LiFeTi2O6 (R3)

The starting structure is a guess, made by putting other elements into another crystal's structure, and relaxing or resizing it with learned potentials.

Method
We optimised the atoms and lattice with plane-wave HSE06 in our DFT code, keeping the symmetry. We then ran PBEsol+SOC (VASP) on the result. For comparison we relaxed it with r2SCAN (our DFT code).

Computing times, on virtual CPUs of a shared AMD EPYC server
Method | k-points | One run
HSE06 (our DFT code) | 4×4×4 | 70 s on 2 CPUs
r2SCAN (our DFT code) | 6×6×6 | 76 s on 1 CPU
PBEsol+SOC (VASP) | 6×6×6 | not given
MS2 (GPAW) | 6×6×6 | not given
TASK (VASP) | 6×6×6 | not given
PBEsol+DMFT (w2dynamics) | 8×8×8 | not given
One run is the wall time to compute the 10-atom cell from scratch, at fixed geometry with those k-points, plus any analysis of its bands, orbitals and charges, which differs between methods. Semilocal runs correct the energies, forces and stresses of HSE06 (our DFT code) for a coarse k-mesh, and a single run's time leaves them out. DMFT's k-points and times are for primitive cells, which can have fewer atoms, and one run covers its bands and all the iterations of its loop.

Bulk LiFeTi2O6 was computed with parallel spins. At its relaxed geometry under PBEsol, the lower of two antiparallel starts ends about 20 meV per magnetic atom lower, so the moment, gap and stability given are not the ground state's.

Structure
The crystal is trigonal (R3). Its primitive cell in extended XYZ format, in Å:
10
Lattice="2.51 1.4492 4.585 -2.51 1.4492 4.585 0 -2.8984 4.585" pbc="T T T"
Li 0 0 13.718
O -0.916 1.431 6.197
O 1.697 0.078 6.197
O -0.781 -1.509 6.197
O 0.616 -1.364 8.384
O -1.49 0.148 8.384
O 0.873 1.216 8.384
Ti 0 0 6.973
Ti 0 0 2.973
Fe 0 0 9.834

Li has 6 O at 2.04 to 2.29 Å; Ti has 6 O at 1.85 to 2.10 Å; Fe has 6 O at 1.97 to 2.08 Å.

Properties
Band gap (eV): HSE06 gives 3.67, r2SCAN gives 1.83, PBEsol+SOC gives 0.72
Formation energy (eV/atom): HSE06 gives −2.702, r2SCAN gives −2.764
Spin moment per atom (μB): HSE06 gives 0.50, r2SCAN gives 0.50, PBEsol+SOC gives 0.50
Volume per atom (Å³): HSE06 gives 10.01, r2SCAN gives 10.05
Bulk modulus (GPa): HSE06 gives 167, r2SCAN gives 163
Harmonic-mean hole mass (m_e): r2SCAN gives 2.03

Dynamical mean-field theory (PBEsol+DMFT in w2dynamics; U = 7.2 eV and J = 0.82 eV on Fe d; a static U of 8 eV on O p) describes the paramagnet at 600 K. Such results depend on U and J, and a gap is typically 0.6 eV off. The paramagnet is an insulator, whose states are 40% Fe d just below the gap and 1% just above. It has a gap of about 2.7 eV and unscreened d moments of up to 4.7 μB.

Stability
At 0 K, PBEsol in our DFT code finds no imaginary vibration at the zone centre.